Relaxed structures: P63mc AlN(11-20) on Pnna BiTaO4(010)

1 cell of AlN(11-20) on 1 of BiTaO4(010), with [0001] along [001]; the film is strained by +4.9% and −0.2% in the plane and −1.1% along its normal. The learned potential PET-MAD placed the film on the substrate, for up to three pairs of terminations. DFT then relaxed up to 6 Å on each side of the interface, with the rest of the substrate held and the rest of the film rigid, and the same atoms of each slab alone.

The interface (24 Al, 8 Bi, 24 N, 32 O and 8 Ta atoms), relaxed in r2SCAN+rVV10:
96
Lattice="4.963 0 0 0 5.6338 0 0 0 53.76" pbc="T T F"
Bi 3.577 4.12 6.628
O 4.352 2.3 7.212
O 0.301 4.998 7.354
O 2.577 3.676 8.436
O 2.445 0.697 8.46
Ta 3.711 1.939 9.012
Ta 1.134 4.866 9.096
O 0.056 3.455 9.727
O 4.94 0.692 9.775
O 2.872 2.343 10.78
O 2.021 5.131 10.88
Bi 1.36 1.409 11.977
Bi 3.603 4.225 11.977
O 2.92 0.492 13.12
O 2.043 3.309 13.12
O 0.035 2.023 14.271
O 4.928 4.84 14.271
Ta 3.722 0.765 14.915
Ta 1.241 3.582 14.915
O 2.446 2.023 15.56
O 2.517 4.84 15.56
O 4.525 0.492 16.711
O 0.438 3.309 16.711
Bi 1.121 1.409 17.854
Bi 3.842 4.225 17.854
O 4.525 2.325 18.998
O 0.438 5.142 18.998
O 2.446 0.793 20.148
O 2.517 3.61 20.148
Ta 3.722 2.052 20.794
Ta 1.241 4.869 20.794
O 0.035 0.793 21.439
O 4.928 3.61 21.439
O 2.92 2.325 22.589
O 2.043 5.142 22.589
Bi 1.36 1.409 23.733
Bi 3.603 4.225 23.733
O 3.067 0.569 24.787
O 1.914 3.401 24.815
O 4.666 4.517 26.149
O 0.354 1.685 26.264
Ta 3.753 0.646 26.626
Ta 1.239 3.48 26.744
O 2.788 2.214 27.001
O 2.156 5.116 27.143
O 4.139 0.39 28.634
O 0.901 3.24 28.636
Bi 1.339 0.875 28.82
N 3.355 3.535 30.395
Al 1.555 3.574 30.358
Al 4.03 5.207 30.367
N 0.916 5.296 30.556
N 3.424 0.679 31.822
N 0.93 2.488 31.808
Al 3.974 2.53 31.795
Al 1.538 0.681 31.971
Al 1.522 3.47 33.38
N 3.43 3.477 33.396
N 0.944 5.31 33.442
Al 3.997 5.322 33.386
N 3.428 0.666 34.922
N 0.949 2.491 34.917
Al 3.999 2.51 34.919
Al 1.521 0.652 34.952
Al 1.517 3.464 36.461
N 3.428 3.479 36.461
N 0.947 5.309 36.461
Al 3.999 5.323 36.461
Al 1.517 0.648 37.995
N 3.428 0.662 37.995
N 0.947 2.492 37.995
Al 3.999 2.506 37.995
Al 1.517 3.464 39.528
N 3.428 3.479 39.528
N 0.947 5.309 39.529
Al 3.999 5.323 39.528
Al 1.517 0.648 41.062
N 3.428 0.662 41.062
N 0.947 2.492 41.062
Al 3.999 2.506 41.062
Al 1.517 3.466 42.591
N 3.426 3.482 42.593
N 0.945 5.306 42.593
Al 3.999 5.322 42.591
Al 1.515 0.65 44.104
N 3.429 0.653 44.124
N 0.948 2.501 44.124
Al 3.997 2.504 44.104
Al 1.506 3.477 45.709
N 3.414 3.481 45.675
N 0.934 5.306 45.675
Al 3.988 5.311 45.709
Al 1.606 0.831 46.972
Al 4.089 2.322 46.971
N 3.373 0.682 47.137
N 0.891 2.471 47.137

The strained slab of P63mc AlN(11-20) alone (24 Al and 24 N atoms), relaxed in r2SCAN+rVV10:
48
Lattice="4.963 0 0 0 5.6338 0 0 0 30.24" pbc="T T F"
N 3.385 3.523 6.736
N 0.903 5.31 6.736
Al 1.614 3.666 6.901
Al 4.096 5.168 6.901
Al 1.515 0.681 8.169
N 3.423 0.689 8.206
N 0.941 2.511 8.207
Al 3.996 2.519 8.168
Al 1.524 3.489 9.77
N 3.437 3.495 9.756
N 0.955 5.338 9.755
Al 4.005 5.344 9.77
Al 1.525 0.669 11.284
N 3.434 0.688 11.289
N 0.953 2.51 11.289
Al 4.006 2.529 11.284
Al 1.525 3.486 12.819
N 3.435 3.5 12.819
N 0.955 5.331 12.82
Al 4.007 5.345 12.819
Al 1.525 0.669 14.353
N 3.435 0.684 14.353
N 0.955 2.514 14.354
Al 4.007 2.528 14.353
Al 1.525 3.486 15.887
N 3.435 3.5 15.887
N 0.955 5.331 15.887
Al 4.007 5.345 15.887
Al 1.525 0.669 17.421
N 3.435 0.684 17.421
N 0.955 2.514 17.421
Al 4.007 2.528 17.421
Al 1.525 3.488 18.95
Al 4.007 5.344 18.95
N 3.434 3.503 18.951
N 0.952 5.328 18.951
Al 1.522 0.672 20.463
N 3.437 0.675 20.483
N 0.956 2.523 20.483
Al 4.005 2.526 20.463
N 3.422 3.503 22.034
N 0.941 5.327 22.034
Al 1.514 3.498 22.067
Al 3.996 5.332 22.068
Al 1.614 0.853 23.331
Al 4.096 2.344 23.33
N 3.38 0.703 23.495
N 0.899 2.493 23.496
